Relaxed structures from a DFT study of the gas-phase reaction Mo(CO)5 + B(OH)(OSiH3)2 → MoH(OB(OSiH3)2)(CO)5; second reactant: a molecular model of boron's hydroxyl, surface modeled: silica

They can include metastable forms and fragments. Learned potentials proposed many of the starting structures.

A free molecule (1 B, 5 C, 7 H, 1 Mo, 8 O and 2 Si atoms, singlet), relaxed in ωB97X-D3(BJ):
24
pbc="F F F"
Mo 0.552 0.807 -1.547
C 1.186 0.083 -3.256
O 1.513 -0.272 -4.315
C -1.259 -0.144 -1.914
O -2.236 -0.661 -2.166
C 2.417 1.593 -1.047
O 3.439 2.007 -0.783
C -0.536 2.225 -0.323
O -1.102 2.96 0.318
C 0.253 2.286 -2.895
O 0.095 3.118 -3.66
H 1.468 -0.623 -2.135
O 0.724 -0.176 0.279
B -0.232 -0.565 1.122
O -1.562 -0.179 0.965
Si -2.816 -0.637 1.945
H -2.984 -2.111 1.944
H -2.613 -0.153 3.333
H -4.032 -0.002 1.378
O 0.053 -1.368 2.218
Si 1.581 -1.914 2.544
H 2.511 -0.784 2.793
H 1.479 -2.742 3.771
H 2.1 -2.749 1.432

The reactants' complex (1 B, 5 C, 7 H, 1 Mo, 8 O and 2 Si atoms, singlet), relaxed in ωB97X-D3(BJ):
24
pbc="F F F"
Mo -1.101 0.337 -1.287
C -2.436 -0.535 -2.424
O -3.22 -1.048 -3.094
C -0.951 -1.447 -0.298
O -0.921 -2.484 0.183
C -1.373 2.047 -2.404
O -1.578 2.954 -3.067
C 0.35 -0.311 -2.585
O 1.111 -0.711 -3.339
C -2.632 0.933 -0.047
O -3.536 1.232 0.583
O 0.56 1.455 0.017
H 1.132 1.823 -0.667
B 1.221 0.438 0.719
O 2.382 -0.045 0.207
Si 3.267 -1.341 0.772
H 2.406 -2.546 0.812
H 4.381 -1.527 -0.184
H 3.793 -1.038 2.125
O 0.706 -0.01 1.888
Si -0.616 0.379 2.816
H -1.708 -0.574 2.52
H -0.193 0.252 4.229
H -1.046 1.767 2.527
